Relaxed structures from a DFT study of an adlayer of NO on Ir(111)

They can include metastable forms and reference structures, such as a clean host or a free molecule. Learned potentials proposed many of the starting structures, and made any amorphous part.

A slab (Ir96NO), relaxed in rev-vdW-DF2 with the first 64 atoms held:
98
Lattice="10.9144 0 0 -5.4572 9.4522 0 0 0 27.5" pbc="T T F"
Ir 1.364 0.788 6
Ir 4.093 0.788 6
Ir 6.822 0.788 6
Ir 9.55 0.788 6
Ir 0 3.151 6
Ir 2.729 3.151 6
Ir 5.457 3.151 6
Ir 8.186 3.151 6
Ir -1.364 5.514 6
Ir 1.364 5.514 6
Ir 4.093 5.514 6
Ir 6.822 5.514 6
Ir -2.729 7.877 6
Ir 0 7.877 6
Ir 2.729 7.877 6
Ir 5.457 7.877 6
Ir 0 0 8.228
Ir 2.729 0 8.228
Ir 5.457 0 8.228
Ir 8.186 0 8.228
Ir -1.364 2.363 8.228
Ir 1.364 2.363 8.228
Ir 4.093 2.363 8.228
Ir 6.822 2.363 8.228
Ir -2.729 4.726 8.228
Ir 0 4.726 8.228
Ir 2.729 4.726 8.228
Ir 5.457 4.726 8.228
Ir -4.093 7.089 8.228
Ir -1.364 7.089 8.228
Ir 1.364 7.089 8.228
Ir 4.093 7.089 8.228
Ir 0 1.575 10.456
Ir 2.729 1.575 10.456
Ir 5.457 1.575 10.456
Ir 8.186 1.575 10.456
Ir -1.364 3.938 10.456
Ir 1.364 3.938 10.456
Ir 4.093 3.938 10.456
Ir 6.822 3.938 10.456
Ir -2.729 6.301 10.456
Ir 0 6.301 10.456
Ir 2.729 6.301 10.456
Ir 5.457 6.301 10.456
Ir -4.093 8.665 10.456
Ir -1.364 8.665 10.456
Ir 1.364 8.665 10.456
Ir 4.093 8.665 10.456
Ir 1.364 0.788 12.684
Ir 4.093 0.788 12.684
Ir 6.822 0.788 12.684
Ir 9.55 0.788 12.684
Ir 0 3.151 12.684
Ir 2.729 3.151 12.684
Ir 5.457 3.151 12.684
Ir 8.186 3.151 12.684
Ir -1.364 5.514 12.684
Ir 1.364 5.514 12.684
Ir 4.093 5.514 12.684
Ir 6.822 5.514 12.684
Ir -2.729 7.877 12.684
Ir 0 7.877 12.684
Ir 2.729 7.877 12.684
Ir 5.457 7.877 12.684
Ir -1.362 2.364 14.894
Ir 1.369 2.363 14.904
Ir 4.098 2.357 14.896
Ir 6.823 2.362 14.9
Ir -2.713 4.733 14.911
Ir 0.001 4.734 14.902
Ir 2.733 4.723 14.895
Ir 5.465 4.725 14.896
Ir -4.079 7.09 14.903
Ir -1.362 7.088 14.886
Ir 1.358 7.084 14.902
Ir 4.096 7.085 14.904
Ir -2.723 9.44 14.903
Ir 0.002 9.435 14.911
Ir 2.729 9.449 14.894
Ir -5.454 9.45 14.896
Ir 0.01 1.569 17.082
Ir 2.747 1.572 17.082
Ir 5.467 1.571 17.083
Ir 8.196 1.57 17.081
Ir -1.347 3.886 17.076
Ir 1.383 3.931 17.085
Ir 4.109 3.929 17.081
Ir 6.83 3.932 17.083
Ir 2.744 6.289 17.085
Ir 5.47 6.287 17.082
Ir -4.125 8.683 17.076
Ir 1.418 8.676 17.076
Ir 4.104 8.659 17.082
Ir -2.757 6.277 17.161
Ir 0.059 6.267 17.164
Ir -1.357 8.701 17.161
N -1.339 7.074 18.453
O -1.339 7.074 19.666

A slab (Ir96NO), relaxed in rev-vdW-DF2 with the first 64 atoms held:
98
Lattice="10.9144 0 0 -5.4572 9.4522 0 0 0 27.5" pbc="T T F"
Ir 1.364 0.788 6
Ir 4.093 0.788 6
Ir 6.822 0.788 6
Ir 9.55 0.788 6
Ir 0 3.151 6
Ir 2.729 3.151 6
Ir 5.457 3.151 6
Ir 8.186 3.151 6
Ir -1.364 5.514 6
Ir 1.364 5.514 6
Ir 4.093 5.514 6
Ir 6.822 5.514 6
Ir -2.729 7.877 6
Ir 0 7.877 6
Ir 2.729 7.877 6
Ir 5.457 7.877 6
Ir 0 0 8.228
Ir 2.729 0 8.228
Ir 5.457 0 8.228
Ir 8.186 0 8.228
Ir -1.364 2.363 8.228
Ir 1.364 2.363 8.228
Ir 4.093 2.363 8.228
Ir 6.822 2.363 8.228
Ir -2.729 4.726 8.228
Ir 0 4.726 8.228
Ir 2.729 4.726 8.228
Ir 5.457 4.726 8.228
Ir -4.093 7.089 8.228
Ir -1.364 7.089 8.228
Ir 1.364 7.089 8.228
Ir 4.093 7.089 8.228
Ir 0 1.575 10.456
Ir 2.729 1.575 10.456
Ir 5.457 1.575 10.456
Ir 8.186 1.575 10.456
Ir -1.364 3.938 10.456
Ir 1.364 3.938 10.456
Ir 4.093 3.938 10.456
Ir 6.822 3.938 10.456
Ir -2.729 6.301 10.456
Ir 0 6.301 10.456
Ir 2.729 6.301 10.456
Ir 5.457 6.301 10.456
Ir -4.093 8.665 10.456
Ir -1.364 8.665 10.456
Ir 1.364 8.665 10.456
Ir 4.093 8.665 10.456
Ir 1.364 0.788 12.684
Ir 4.093 0.788 12.684
Ir 6.822 0.788 12.684
Ir 9.55 0.788 12.684
Ir 0 3.151 12.684
Ir 2.729 3.151 12.684
Ir 5.457 3.151 12.684
Ir 8.186 3.151 12.684
Ir -1.364 5.514 12.684
Ir 1.364 5.514 12.684
Ir 4.093 5.514 12.684
Ir 6.822 5.514 12.684
Ir -2.729 7.877 12.684
Ir 0 7.877 12.684
Ir 2.729 7.877 12.684
Ir 5.457 7.877 12.684
Ir 5.466 0.003 14.894
Ir 8.187 0.002 14.895
Ir -1.366 2.364 14.897
Ir 1.369 2.36 14.895
Ir 4.106 2.363 14.898
Ir 6.828 2.386 14.938
Ir -0.001 4.724 14.895
Ir 2.737 4.725 14.894
Ir 5.48 4.713 14.931
Ir 8.169 4.709 14.938
Ir -4.086 7.078 14.898
Ir -1.362 7.08 14.894
Ir 1.368 7.087 14.892
Ir 4.098 7.082 14.895
Ir -5.452 9.45 14.895
Ir -2.725 9.45 14.896
Ir 5.443 1.538 17.073
Ir 8.229 1.53 17.076
Ir 0.017 1.566 17.084
Ir 2.738 1.564 17.081
Ir -1.304 3.923 17.076
Ir 1.379 3.929 17.077
Ir 4.062 3.927 17.075
Ir -2.703 6.332 17.073
Ir 0.015 6.296 17.077
Ir 2.735 6.298 17.078
Ir 5.452 6.334 17.075
Ir -4.078 8.662 17.081
Ir -1.35 8.656 17.08
Ir 1.377 8.654 17.076
Ir 4.108 8.656 17.077
Ir 6.837 3.929 17.374
N 6.837 3.93 19.133
O 6.841 3.927 20.292

A slab (Ir96NO), relaxed in rev-vdW-DF2 with the first 64 atoms held:
98
Lattice="10.9144 0 0 -5.4572 9.4522 0 0 0 27.5" pbc="T T F"
Ir 1.364 0.788 6
Ir 4.093 0.788 6
Ir 6.822 0.788 6
Ir 9.55 0.788 6
Ir 0 3.151 6
Ir 2.729 3.151 6
Ir 5.457 3.151 6
Ir 8.186 3.151 6
Ir -1.364 5.514 6
Ir 1.364 5.514 6
Ir 4.093 5.514 6
Ir 6.822 5.514 6
Ir -2.729 7.877 6
Ir 0 7.877 6
Ir 2.729 7.877 6
Ir 5.457 7.877 6
Ir 0 0 8.228
Ir 2.729 0 8.228
Ir 5.457 0 8.228
Ir 8.186 0 8.228
Ir -1.364 2.363 8.228
Ir 1.364 2.363 8.228
Ir 4.093 2.363 8.228
Ir 6.822 2.363 8.228
Ir -2.729 4.726 8.228
Ir 0 4.726 8.228
Ir 2.729 4.726 8.228
Ir 5.457 4.726 8.228
Ir -4.093 7.089 8.228
Ir -1.364 7.089 8.228
Ir 1.364 7.089 8.228
Ir 4.093 7.089 8.228
Ir 0 1.575 10.456
Ir 2.729 1.575 10.456
Ir 5.457 1.575 10.456
Ir 8.186 1.575 10.456
Ir -1.364 3.938 10.456
Ir 1.364 3.938 10.456
Ir 4.093 3.938 10.456
Ir 6.822 3.938 10.456
Ir -2.729 6.301 10.456
Ir 0 6.301 10.456
Ir 2.729 6.301 10.456
Ir 5.457 6.301 10.456
Ir -4.093 8.665 10.456
Ir -1.364 8.665 10.456
Ir 1.364 8.665 10.456
Ir 4.093 8.665 10.456
Ir 1.364 0.788 12.684
Ir 4.093 0.788 12.684
Ir 6.822 0.788 12.684
Ir 9.55 0.788 12.684
Ir 0 3.151 12.684
Ir 2.729 3.151 12.684
Ir 5.457 3.151 12.684
Ir 8.186 3.151 12.684
Ir -1.364 5.514 12.684
Ir 1.364 5.514 12.684
Ir 4.093 5.514 12.684
Ir 6.822 5.514 12.684
Ir -2.729 7.877 12.684
Ir 0 7.877 12.684
Ir 2.729 7.877 12.684
Ir 5.457 7.877 12.684
Ir 2.73 0.001 14.899
Ir 1.368 2.361 14.899
Ir 4.093 2.361 14.899
Ir 6.824 2.356 14.899
Ir 9.553 2.355 14.901
Ir -2.726 4.724 14.891
Ir 0.009 4.728 14.901
Ir 2.732 4.731 14.897
Ir 5.455 4.725 14.899
Ir -4.093 7.091 14.899
Ir -1.357 7.091 14.899
Ir 1.375 7.092 14.903
Ir 4.092 7.09 14.904
Ir 2.732 9.441 14.903
Ir 5.454 9.446 14.897
Ir 0.003 9.45 14.894
Ir 0.008 1.562 17.077
Ir 2.734 1.572 17.081
Ir 5.468 1.564 17.076
Ir 8.191 1.614 17.081
Ir -1.347 3.928 17.081
Ir 1.38 3.938 17.077
Ir 4.099 3.936 17.077
Ir 6.831 3.93 17.078
Ir -2.716 6.297 17.078
Ir -0.031 6.277 17.081
Ir 5.511 6.27 17.085
Ir -4.088 8.66 17.077
Ir -1.349 8.661 17.076
Ir 2.746 6.267 17.17
Ir 1.346 8.675 17.176
Ir 4.131 8.666 17.17
N 2.728 7.877 18.501
O 2.723 7.88 19.714

A slab (Ir96NO), relaxed in rev-vdW-DF2 with the first 64 atoms held:
98
Lattice="10.9144 0 0 -5.4572 9.4522 0 0 0 27.5" pbc="T T F"
Ir 1.364 0.788 6
Ir 4.093 0.788 6
Ir 6.822 0.788 6
Ir 9.55 0.788 6
Ir 0 3.151 6
Ir 2.729 3.151 6
Ir 5.457 3.151 6
Ir 8.186 3.151 6
Ir -1.364 5.514 6
Ir 1.364 5.514 6
Ir 4.093 5.514 6
Ir 6.822 5.514 6
Ir -2.729 7.877 6
Ir 0 7.877 6
Ir 2.729 7.877 6
Ir 5.457 7.877 6
Ir 0 0 8.228
Ir 2.729 0 8.228
Ir 5.457 0 8.228
Ir 8.186 0 8.228
Ir -1.364 2.363 8.228
Ir 1.364 2.363 8.228
Ir 4.093 2.363 8.228
Ir 6.822 2.363 8.228
Ir -2.729 4.726 8.228
Ir 0 4.726 8.228
Ir 2.729 4.726 8.228
Ir 5.457 4.726 8.228
Ir -4.093 7.089 8.228
Ir -1.364 7.089 8.228
Ir 1.364 7.089 8.228
Ir 4.093 7.089 8.228
Ir 0 1.575 10.456
Ir 2.729 1.575 10.456
Ir 5.457 1.575 10.456
Ir 8.186 1.575 10.456
Ir -1.364 3.938 10.456
Ir 1.364 3.938 10.456
Ir 4.093 3.938 10.456
Ir 6.822 3.938 10.456
Ir -2.729 6.301 10.456
Ir 0 6.301 10.456
Ir 2.729 6.301 10.456
Ir 5.457 6.301 10.456
Ir -4.093 8.665 10.456
Ir -1.364 8.665 10.456
Ir 1.364 8.665 10.456
Ir 4.093 8.665 10.456
Ir 1.364 0.788 12.684
Ir 4.093 0.788 12.684
Ir 6.822 0.788 12.684
Ir 9.55 0.788 12.684
Ir 0 3.151 12.684
Ir 2.729 3.151 12.684
Ir 5.457 3.151 12.684
Ir 8.186 3.151 12.684
Ir -1.364 5.514 12.684
Ir 1.364 5.514 12.684
Ir 4.093 5.514 12.684
Ir 6.822 5.514 12.684
Ir -2.729 7.877 12.684
Ir 0 7.877 12.684
Ir 2.729 7.877 12.684
Ir 5.457 7.877 12.684
Ir -1.358 2.363 14.899
Ir 1.369 2.366 14.899
Ir 4.094 2.363 14.901
Ir 6.826 2.362 14.894
Ir -2.719 4.724 14.899
Ir 0.012 4.736 14.91
Ir 2.73 4.737 14.905
Ir 5.459 4.724 14.898
Ir -1.348 7.079 14.916
Ir 1.367 7.088 14.895
Ir 4.081 7.074 14.916
Ir 6.824 7.081 14.907
Ir -2.726 9.438 14.897
Ir 0.003 9.445 14.898
Ir 2.734 9.442 14.901
Ir 5.459 9.437 14.895
Ir 0.01 1.552 17.08
Ir 2.744 1.551 17.078
Ir 5.466 1.576 17.078
Ir 8.208 1.574 17.082
Ir -1.368 3.916 17.082
Ir 1.38 3.861 17.071
Ir 4.122 3.913 17.088
Ir 6.835 3.931 17.082
Ir -2.71 6.284 17.085
Ir 5.464 6.287 17.085
Ir -4.085 8.652 17.082
Ir -1.364 8.663 17.079
Ir 1.37 8.727 17.072
Ir 4.111 8.66 17.077
Ir -0.004 6.29 17.22
Ir 2.759 6.289 17.217
N 1.379 6.237 18.652
O 1.376 6.256 19.844

A slab (Ir96N4O4), relaxed in rev-vdW-DF2 with the first 64 atoms held:
104
Lattice="10.9144 0 0 -5.4572 9.4522 0 0 0 27.5" pbc="T T F"
Ir 1.364 0.788 6
Ir 4.093 0.788 6
Ir 6.822 0.788 6
Ir 9.55 0.788 6
Ir 0 3.151 6
Ir 2.729 3.151 6
Ir 5.457 3.151 6
Ir 8.186 3.151 6
Ir -1.364 5.514 6
Ir 1.364 5.514 6
Ir 4.093 5.514 6
Ir 6.822 5.514 6
Ir -2.729 7.877 6
Ir 0 7.877 6
Ir 2.729 7.877 6
Ir 5.457 7.877 6
Ir 0 0 8.228
Ir 2.729 0 8.228
Ir 5.457 0 8.228
Ir 8.186 0 8.228
Ir -1.364 2.363 8.228
Ir 1.364 2.363 8.228
Ir 4.093 2.363 8.228
Ir 6.822 2.363 8.228
Ir -2.729 4.726 8.228
Ir 0 4.726 8.228
Ir 2.729 4.726 8.228
Ir 5.457 4.726 8.228
Ir -4.093 7.089 8.228
Ir -1.364 7.089 8.228
Ir 1.364 7.089 8.228
Ir 4.093 7.089 8.228
Ir 0 1.575 10.456
Ir 2.729 1.575 10.456
Ir 5.457 1.575 10.456
Ir 8.186 1.575 10.456
Ir -1.364 3.938 10.456
Ir 1.364 3.938 10.456
Ir 4.093 3.938 10.456
Ir 6.822 3.938 10.456
Ir -2.729 6.301 10.456
Ir 0 6.301 10.456
Ir 2.729 6.301 10.456
Ir 5.457 6.301 10.456
Ir -4.093 8.665 10.456
Ir -1.364 8.665 10.456
Ir 1.364 8.665 10.456
Ir 4.093 8.665 10.456
Ir 1.364 0.788 12.684
Ir 4.093 0.788 12.684
Ir 6.822 0.788 12.684
Ir 9.55 0.788 12.684
Ir 0 3.151 12.684
Ir 2.729 3.151 12.684
Ir 5.457 3.151 12.684
Ir 8.186 3.151 12.684
Ir -1.364 5.514 12.684
Ir 1.364 5.514 12.684
Ir 4.093 5.514 12.684
Ir 6.822 5.514 12.684
Ir -2.729 7.877 12.684
Ir 0 7.877 12.684
Ir 2.729 7.877 12.684
Ir 5.457 7.877 12.684
Ir 2.731 -0.001 14.892
Ir 8.188 -0.001 14.892
Ir -1.351 2.356 14.907
Ir 1.368 2.361 14.898
Ir 4.107 2.356 14.906
Ir 6.825 2.361 14.898
Ir -2.724 4.725 14.898
Ir 0.003 4.725 14.892
Ir 2.732 4.725 14.898
Ir 5.46 4.725 14.892
Ir -4.079 7.082 14.907
Ir -1.36 7.087 14.898
Ir 1.378 7.082 14.907
Ir 4.097 7.087 14.898
Ir -5.453 9.451 14.898
Ir 0.004 9.451 14.898
Ir 0.02 1.565 17.052
Ir 5.477 1.565 17.052
Ir -2.709 6.291 17.052
Ir 2.748 6.291 17.052
Ir 2.745 1.602 17.16
Ir 8.202 1.602 17.16
Ir -1.378 3.913 17.16
Ir 1.412 3.912 17.163
Ir 4.079 3.913 17.16
Ir 6.869 3.912 17.163
Ir 0.017 6.328 17.16
Ir 5.474 6.328 17.16
Ir -4.107 8.639 17.16
Ir -1.316 8.638 17.163
Ir 1.351 8.639 17.16
Ir 4.141 8.638 17.163
N 0.023 4.714 18.476
N 5.481 4.712 18.476
N -2.705 9.44 18.476
N 2.753 9.439 18.476
O 0.024 4.713 19.686
O 5.481 4.712 19.686
O -2.705 9.439 19.686
O 2.753 9.439 19.686

A slab (Ir96N4O4), relaxed in rev-vdW-DF2 with the first 64 atoms held:
104
Lattice="10.9144 0 0 -5.4572 9.4522 0 0 0 27.5" pbc="T T F"
Ir 1.364 0.788 6
Ir 4.093 0.788 6
Ir 6.822 0.788 6
Ir 9.55 0.788 6
Ir 0 3.151 6
Ir 2.729 3.151 6
Ir 5.457 3.151 6
Ir 8.186 3.151 6
Ir -1.364 5.514 6
Ir 1.364 5.514 6
Ir 4.093 5.514 6
Ir 6.822 5.514 6
Ir -2.729 7.877 6
Ir 0 7.877 6
Ir 2.729 7.877 6
Ir 5.457 7.877 6
Ir 0 0 8.228
Ir 2.729 0 8.228
Ir 5.457 0 8.228
Ir 8.186 0 8.228
Ir -1.364 2.363 8.228
Ir 1.364 2.363 8.228
Ir 4.093 2.363 8.228
Ir 6.822 2.363 8.228
Ir -2.729 4.726 8.228
Ir 0 4.726 8.228
Ir 2.729 4.726 8.228
Ir 5.457 4.726 8.228
Ir -4.093 7.089 8.228
Ir -1.364 7.089 8.228
Ir 1.364 7.089 8.228
Ir 4.093 7.089 8.228
Ir 0 1.575 10.456
Ir 2.729 1.575 10.456
Ir 5.457 1.575 10.456
Ir 8.186 1.575 10.456
Ir -1.364 3.938 10.456
Ir 1.364 3.938 10.456
Ir 4.093 3.938 10.456
Ir 6.822 3.938 10.456
Ir -2.729 6.301 10.456
Ir 0 6.301 10.456
Ir 2.729 6.301 10.456
Ir 5.457 6.301 10.456
Ir -4.093 8.665 10.456
Ir -1.364 8.665 10.456
Ir 1.364 8.665 10.456
Ir 4.093 8.665 10.456
Ir 1.364 0.788 12.684
Ir 4.093 0.788 12.684
Ir 6.822 0.788 12.684
Ir 9.55 0.788 12.684
Ir 0 3.151 12.684
Ir 2.729 3.151 12.684
Ir 5.457 3.151 12.684
Ir 8.186 3.151 12.684
Ir -1.364 5.514 12.684
Ir 1.364 5.514 12.684
Ir 4.093 5.514 12.684
Ir 6.822 5.514 12.684
Ir -2.729 7.877 12.684
Ir 0 7.877 12.684
Ir 2.729 7.877 12.684
Ir 5.457 7.877 12.684
Ir 2.729 0.011 14.889
Ir -1.35 2.347 14.887
Ir 1.37 2.362 14.874
Ir 4.091 2.381 14.928
Ir 6.819 2.351 14.891
Ir -2.728 4.728 14.876
Ir 0.006 4.721 14.887
Ir 2.75 4.715 14.937
Ir 5.437 4.718 14.931
Ir -4.095 7.095 14.894
Ir -1.364 7.103 14.898
Ir 1.371 7.086 14.883
Ir 4.098 7.082 14.878
Ir -5.433 9.434 14.939
Ir -0.017 9.44 14.893
Ir 2.736 9.436 14.896
Ir 5.514 1.53 17.067
Ir 2.744 1.586 17.094
Ir 8.21 1.553 17.08
Ir -1.384 3.937 17.056
Ir 6.887 3.899 17.073
Ir 1.333 3.969 17.143
Ir -2.713 6.22 17.055
Ir 0.03 6.276 17.08
Ir 2.693 6.31 17.146
Ir 5.512 6.289 17.125
Ir 1.33 8.664 17.067
Ir -0.034 1.561 17.15
Ir -4.036 8.629 17.183
Ir -1.321 8.643 17.224
Ir 4.097 8.687 17.156
Ir 4.167 3.902 17.39
N 4.115 7.067 18.447
N 1.378 2.361 18.451
N -2.708 8.611 18.663
N 4.184 3.885 19.151
O 1.412 2.34 19.668
O 4.128 7.046 19.664
O -2.723 8.626 19.853
O 4.229 3.856 20.306

A slab (Ir96N4O4), relaxed in rev-vdW-DF2 with the first 64 atoms held:
104
Lattice="10.9144 0 0 -5.4572 9.4522 0 0 0 27.5" pbc="T T F"
Ir 1.364 0.788 6
Ir 4.093 0.788 6
Ir 6.822 0.788 6
Ir 9.55 0.788 6
Ir 0 3.151 6
Ir 2.729 3.151 6
Ir 5.457 3.151 6
Ir 8.186 3.151 6
Ir -1.364 5.514 6
Ir 1.364 5.514 6
Ir 4.093 5.514 6
Ir 6.822 5.514 6
Ir -2.729 7.877 6
Ir 0 7.877 6
Ir 2.729 7.877 6
Ir 5.457 7.877 6
Ir 0 0 8.228
Ir 2.729 0 8.228
Ir 5.457 0 8.228
Ir 8.186 0 8.228
Ir -1.364 2.363 8.228
Ir 1.364 2.363 8.228
Ir 4.093 2.363 8.228
Ir 6.822 2.363 8.228
Ir -2.729 4.726 8.228
Ir 0 4.726 8.228
Ir 2.729 4.726 8.228
Ir 5.457 4.726 8.228
Ir -4.093 7.089 8.228
Ir -1.364 7.089 8.228
Ir 1.364 7.089 8.228
Ir 4.093 7.089 8.228
Ir 0 1.575 10.456
Ir 2.729 1.575 10.456
Ir 5.457 1.575 10.456
Ir 8.186 1.575 10.456
Ir -1.364 3.938 10.456
Ir 1.364 3.938 10.456
Ir 4.093 3.938 10.456
Ir 6.822 3.938 10.456
Ir -2.729 6.301 10.456
Ir 0 6.301 10.456
Ir 2.729 6.301 10.456
Ir 5.457 6.301 10.456
Ir -4.093 8.665 10.456
Ir -1.364 8.665 10.456
Ir 1.364 8.665 10.456
Ir 4.093 8.665 10.456
Ir 1.364 0.788 12.684
Ir 4.093 0.788 12.684
Ir 6.822 0.788 12.684
Ir 9.55 0.788 12.684
Ir 0 3.151 12.684
Ir 2.729 3.151 12.684
Ir 5.457 3.151 12.684
Ir 8.186 3.151 12.684
Ir -1.364 5.514 12.684
Ir 1.364 5.514 12.684
Ir 4.093 5.514 12.684
Ir 6.822 5.514 12.684
Ir -2.729 7.877 12.684
Ir 0 7.877 12.684
Ir 2.729 7.877 12.684
Ir 5.457 7.877 12.684
Ir 0 0 14.876
Ir 8.189 0.006 14.892
Ir 1.375 2.356 14.922
Ir 4.096 2.369 14.892
Ir 6.821 2.363 14.876
Ir 9.546 2.356 14.892
Ir -2.717 4.72 14.922
Ir 0.004 4.732 14.892
Ir 2.728 4.726 14.876
Ir 5.453 4.719 14.892
Ir -4.09 7.095 14.892
Ir -1.365 7.089 14.876
Ir 1.36 7.082 14.892
Ir 4.104 7.083 14.922
Ir -2.733 9.445 14.892
Ir 0.011 9.445 14.922
Ir 2.783 1.543 17.066
Ir 8.19 1.572 17.135
Ir -1.31 3.906 17.066
Ir 4.098 3.935 17.135
Ir 0.004 6.298 17.135
Ir 5.512 6.269 17.066
Ir 1.419 8.632 17.066
Ir -4.088 8.661 17.135
Ir 0.001 1.601 17.164
Ir 5.436 1.561 17.164
Ir 1.343 3.924 17.164
Ir 6.822 3.963 17.164
Ir -2.75 6.287 17.164
Ir 2.729 6.327 17.164
Ir -1.363 8.69 17.164
Ir 4.071 8.65 17.164
N 6.841 2.352 18.484
N 2.748 4.715 18.483
N -1.344 7.077 18.484
N -5.437 9.44 18.484
O 6.857 2.342 19.693
O 2.764 4.705 19.692
O -1.328 7.067 19.693
O -5.42 9.43 19.693

A slab (Ir96N4O4), relaxed in rev-vdW-DF2 with the first 64 atoms held:
104
Lattice="10.9144 0 0 -5.4572 9.4522 0 0 0 27.5" pbc="T T F"
Ir 1.364 0.788 6
Ir 4.093 0.788 6
Ir 6.822 0.788 6
Ir 9.55 0.788 6
Ir 0 3.151 6
Ir 2.729 3.151 6
Ir 5.457 3.151 6
Ir 8.186 3.151 6
Ir -1.364 5.514 6
Ir 1.364 5.514 6
Ir 4.093 5.514 6
Ir 6.822 5.514 6
Ir -2.729 7.877 6
Ir 0 7.877 6
Ir 2.729 7.877 6
Ir 5.457 7.877 6
Ir 0 0 8.228
Ir 2.729 0 8.228
Ir 5.457 0 8.228
Ir 8.186 0 8.228
Ir -1.364 2.363 8.228
Ir 1.364 2.363 8.228
Ir 4.093 2.363 8.228
Ir 6.822 2.363 8.228
Ir -2.729 4.726 8.228
Ir 0 4.726 8.228
Ir 2.729 4.726 8.228
Ir 5.457 4.726 8.228
Ir -4.093 7.089 8.228
Ir -1.364 7.089 8.228
Ir 1.364 7.089 8.228
Ir 4.093 7.089 8.228
Ir 0 1.575 10.456
Ir 2.729 1.575 10.456
Ir 5.457 1.575 10.456
Ir 8.186 1.575 10.456
Ir -1.364 3.938 10.456
Ir 1.364 3.938 10.456
Ir 4.093 3.938 10.456
Ir 6.822 3.938 10.456
Ir -2.729 6.301 10.456
Ir 0 6.301 10.456
Ir 2.729 6.301 10.456
Ir 5.457 6.301 10.456
Ir -4.093 8.665 10.456
Ir -1.364 8.665 10.456
Ir 1.364 8.665 10.456
Ir 4.093 8.665 10.456
Ir 1.364 0.788 12.684
Ir 4.093 0.788 12.684
Ir 6.822 0.788 12.684
Ir 9.55 0.788 12.684
Ir 0 3.151 12.684
Ir 2.729 3.151 12.684
Ir 5.457 3.151 12.684
Ir 8.186 3.151 12.684
Ir -1.364 5.514 12.684
Ir 1.364 5.514 12.684
Ir 4.093 5.514 12.684
Ir 6.822 5.514 12.684
Ir -2.729 7.877 12.684
Ir 0 7.877 12.684
Ir 2.729 7.877 12.684
Ir 5.457 7.877 12.684
Ir 0.003 0.018 14.934
Ir 2.726 0.002 14.884
Ir 8.192 0.003 14.885
Ir -1.34 2.349 14.94
Ir 4.091 2.349 14.887
Ir 1.35 2.352 14.934
Ir 6.829 2.355 14.882
Ir -2.718 4.724 14.882
Ir 0.001 4.72 14.885
Ir 2.719 4.721 14.882
Ir 5.457 4.726 14.892
Ir -4.081 7.098 14.887
Ir -1.361 7.089 14.9
Ir 1.375 7.083 14.911
Ir 4.092 7.099 14.882
Ir 0.002 9.449 14.9
Ir 2.783 1.598 17.141
Ir 5.468 1.612 17.054
Ir 8.152 1.607 17.143
Ir 1.426 3.949 17.137
Ir 4.104 3.929 17.074
Ir 6.831 3.933 17.075
Ir -1.409 3.952 17.143
Ir -2.755 6.274 17.054
Ir 2.79 6.266 17.059
Ir 5.471 6.296 17.074
Ir -4.086 8.606 17.141
Ir 4.114 8.605 17.137
Ir 0.012 6.331 17.154
Ir -1.316 8.637 17.162
Ir 1.344 8.639 17.154
Ir 0.008 1.57 17.382
N 0.013 4.726 18.452
N -2.697 9.434 18.463
N 2.735 9.44 18.452
N 0.025 1.561 19.145
O 0.022 4.699 19.668
O -2.714 9.444 19.678
O 2.763 9.446 19.668
O 0.037 1.554 20.3
